Relaxed structures: I4/mmm Ba2ZnN2(001) on Pnma BaCl2(100)

5 cells of Ba2ZnN2(001) on 2 of BaCl2(100), with [120] along [010]; the film is strained by +1.6% and +1.6% in the plane and −0.7% along its normal. The learned potential PET-MAD placed the film on the substrate, for up to three pairs of terminations. DFT then relaxed up to 6 Å on each side of the interface, with the rest of the substrate held and the rest of the film rigid, and the same atoms of each slab alone.

The interface (60 Ba, 40 Cl, 40 N and 20 Zn atoms), relaxed in r2SCAN+rVV10:
160
Lattice="9.4152 0 0 0 9.4223 0 0 0 60.48" pbc="T T F"
Cl 1.181 3.008 7.821
Cl 5.889 3.008 7.821
Cl 1.178 8.67 8.072
Cl 5.886 8.67 8.072
Ba 3.529 1.213 9.045
Ba 8.236 1.213 9.045
Ba 1.175 5.857 9.319
Ba 5.883 5.857 9.319
Cl 3.528 4.163 10.117
Cl 8.236 4.163 10.117
Cl 3.533 7.834 10.853
Cl 8.241 7.834 10.853
Cl 1.178 1.58 11.405
Cl 5.885 1.58 11.405
Cl 1.177 5.383 12.357
Cl 5.884 5.383 12.357
Ba 1.177 8.303 13.149
Ba 5.885 8.303 13.149
Ba 3.531 3.592 13.166
Ba 8.238 3.592 13.166
Cl 3.531 0.652 13.989
Cl 8.238 0.652 13.989
Cl 3.531 6.326 14.882
Cl 8.238 6.326 14.882
Cl 1.177 3.096 15.345
Cl 5.885 3.096 15.345
Cl 1.177 8.771 16.238
Cl 5.885 8.771 16.238
Ba 3.531 1.12 17.078
Ba 8.238 1.12 17.078
Ba 1.177 5.831 17.061
Ba 5.885 5.831 17.061
Cl 3.531 4.059 17.901
Cl 8.238 4.059 17.901
Cl 3.531 7.808 18.794
Cl 8.238 7.808 18.794
Cl 1.177 1.615 19.256
Cl 5.885 1.615 19.256
Cl 1.177 5.363 20.15
Cl 5.885 5.363 20.15
Ba 3.531 3.592 20.989
Ba 8.238 3.592 20.989
Ba 1.177 8.303 20.973
Ba 5.885 8.303 20.973
Cl 3.525 0.662 21.803
Cl 8.231 0.667 21.816
Cl 3.519 6.277 22.738
Cl 8.239 6.277 22.748
Cl 1.187 3.111 23.274
Cl 5.896 3.11 23.298
Cl 5.859 8.812 24.039
Cl 1.121 8.85 24.054
Ba 3.501 1.094 24.875
Ba 8.166 1.163 24.916
Ba 1.179 5.88 24.982
Ba 5.881 5.872 25.135
Cl 8.284 4.053 26.05
Cl 3.568 3.926 26.09
Cl 3.498 7.595 26.302
Cl 8.177 7.743 26.391
Ba 0.732 0.411 29.134
Ba 6.247 8.489 29.098
Ba 4.39 2.767 29.178
Ba 8.458 4.865 29.225
Ba 2.836 6.417 29.254
N 3.807 0.143 29.544
N 7.726 1.279 29.574
N 2.13 3.906 29.638
N 5.916 5.707 29.561
N 0.361 7.25 29.674
Zn 7.333 1.702 31.29
Zn 5.501 5.584 31.32
Zn 3.509 9.403 31.323
Zn 1.668 3.697 31.366
Zn 9.237 7.401 31.394
N 7.109 1.853 33.1
N 5.214 5.548 33.121
N 3.341 9.299 33.132
N 1.422 3.641 33.164
N 8.942 7.47 33.176
Ba 6.278 8.391 33.248
Ba 0.626 0.869 33.257
Ba 4.413 2.749 33.253
Ba 8.155 4.595 33.277
Ba 2.523 6.512 33.257
Ba 7.208 1.797 35.698
Ba 1.559 3.681 35.698
Ba 5.325 5.565 35.698
Ba 9.091 7.45 35.698
Ba 3.442 9.335 35.698
N 0.615 0.852 35.867
N 4.381 2.736 35.867
N 8.147 4.621 35.867
N 2.498 6.505 35.867
N 6.264 8.39 35.867
Zn 0.616 0.853 37.692
Zn 4.382 2.738 37.692
Zn 8.149 4.622 37.692
Zn 2.499 6.507 37.692
Zn 6.265 8.391 37.692
N 0.617 0.853 39.517
N 4.383 2.737 39.517
N 8.149 4.622 39.517
N 2.5 6.506 39.517
N 6.266 8.391 39.517
Ba 7.208 1.797 39.684
Ba 1.559 3.682 39.684
Ba 5.325 5.566 39.684
Ba 9.091 7.45 39.684
Ba 3.442 9.335 39.684
Ba 0.617 0.854 42.109
Ba 4.383 2.739 42.109
Ba 8.149 4.623 42.109
Ba 2.5 6.508 42.109
Ba 6.266 8.392 42.109
N 7.205 1.794 42.278
N 1.556 3.679 42.278
N 5.322 5.563 42.278
N 9.089 7.447 42.278
N 3.439 9.332 42.278
Zn 7.207 1.796 44.103
Zn 1.558 3.68 44.103
Zn 5.324 5.565 44.103
Zn 9.09 7.449 44.103
Zn 3.441 9.333 44.103
N 7.207 1.795 45.928
N 1.558 3.68 45.928
N 5.324 5.564 45.928
N 9.091 7.449 45.928
N 3.441 9.333 45.928
Ba 0.618 0.855 46.095
Ba 4.384 2.739 46.095
Ba 8.15 4.624 46.095
Ba 2.501 6.508 46.095
Ba 6.267 8.393 46.095
Ba 7.207 1.794 48.502
Ba 1.558 3.679 48.502
Ba 5.324 5.563 48.502
Ba 9.09 7.448 48.502
Ba 3.441 9.332 48.502
N 0.609 0.855 48.633
N 4.375 2.74 48.633
N 8.142 4.624 48.633
N 2.492 6.509 48.633
N 6.258 8.393 48.633
Zn 0.623 0.849 50.451
Zn 4.389 2.733 50.451
Zn 8.155 4.617 50.451
Zn 2.506 6.502 50.451
Zn 6.272 8.386 50.451
N 0.636 0.843 52.257
N 4.402 2.727 52.257
N 8.168 4.612 52.257
N 2.519 6.496 52.257
N 6.285 8.38 52.257
Ba 7.228 1.789 52.609
Ba 1.579 3.674 52.609
Ba 5.345 5.558 52.609
Ba 9.111 7.443 52.609
Ba 3.462 9.327 52.609

The strained slab of I4/mmm Ba2ZnN2(001) alone (40 Ba, 40 N and 20 Zn atoms), relaxed in r2SCAN+rVV10:
100
Lattice="9.4152 0 0 0 9.4223 0 0 0 38.4" pbc="T T F"
Ba 0.452 0.755 7.562
Ba 4.217 2.64 7.562
Ba 7.983 4.523 7.563
Ba 2.333 6.407 7.563
Ba 6.101 8.292 7.563
N 6.604 1.456 7.88
N 0.957 3.341 7.879
N 4.721 5.225 7.88
N 8.487 7.108 7.88
N 2.836 8.993 7.881
Zn 7.032 1.719 9.623
Zn 1.383 3.603 9.623
Zn 5.149 5.488 9.623
Zn 8.915 7.372 9.623
Zn 3.266 9.257 9.623
N 7.28 1.877 11.415
N 1.63 3.761 11.415
N 5.397 5.646 11.415
N 9.163 7.53 11.415
N 3.514 9.415 11.415
Ba 0.55 0.85 11.573
Ba 4.316 2.735 11.574
Ba 8.082 4.62 11.574
Ba 2.433 6.504 11.574
Ba 6.199 8.388 11.574
Ba 7.161 1.807 13.992
Ba 1.512 3.691 13.992
Ba 5.278 5.576 13.992
Ba 9.044 7.46 13.992
Ba 3.395 9.345 13.992
N 0.568 0.862 14.16
N 4.334 2.747 14.16
N 8.1 4.631 14.16
N 2.451 6.516 14.16
N 6.217 8.4 14.16
Zn 0.57 0.864 15.985
Zn 4.336 2.748 15.985
Zn 8.102 4.633 15.985
Zn 2.453 6.517 15.985
Zn 6.219 8.402 15.985
N 0.57 0.863 17.811
N 4.336 2.748 17.811
N 8.102 4.632 17.811
N 2.453 6.517 17.811
N 6.219 8.401 17.811
Ba 7.162 1.807 17.978
Ba 1.512 3.692 17.978
Ba 5.279 5.576 17.978
Ba 9.045 7.461 17.978
Ba 3.395 9.345 17.978
Ba 0.57 0.865 20.403
Ba 4.337 2.749 20.403
Ba 8.103 4.634 20.403
Ba 2.453 6.518 20.403
Ba 6.22 8.402 20.403
N 7.159 1.804 20.572
N 1.51 3.689 20.572
N 5.276 5.573 20.572
N 9.042 7.458 20.572
N 3.393 9.342 20.572
Zn 7.16 1.806 22.396
Zn 1.511 3.69 22.396
Zn 5.277 5.575 22.396
Zn 9.043 7.459 22.396
Zn 3.394 9.344 22.396
N 7.161 1.806 24.222
N 1.512 3.69 24.222
N 5.278 5.574 24.222
N 9.044 7.459 24.222
N 3.395 9.343 24.222
Ba 0.571 0.865 24.389
Ba 4.337 2.75 24.389
Ba 8.103 4.634 24.389
Ba 2.454 6.519 24.389
Ba 6.22 8.403 24.389
Ba 7.16 1.804 26.796
Ba 1.511 3.689 26.796
Ba 5.277 5.573 26.796
Ba 9.043 7.458 26.796
Ba 3.394 9.342 26.796
N 0.562 0.866 26.927
N 4.329 2.75 26.927
N 8.095 4.635 26.927
N 2.445 6.519 26.927
N 6.212 8.403 26.927
Zn 0.576 0.859 28.745
Zn 4.342 2.743 28.745
Zn 8.108 4.628 28.745
Zn 2.459 6.512 28.745
Zn 6.225 8.397 28.745
N 0.589 0.853 30.551
N 4.355 2.737 30.551
N 8.121 4.622 30.551
N 2.472 6.506 30.551
N 6.238 8.391 30.551
Ba 7.181 1.8 30.903
Ba 1.532 3.684 30.903
Ba 5.298 5.569 30.903
Ba 9.064 7.453 30.903
Ba 3.415 9.338 30.903
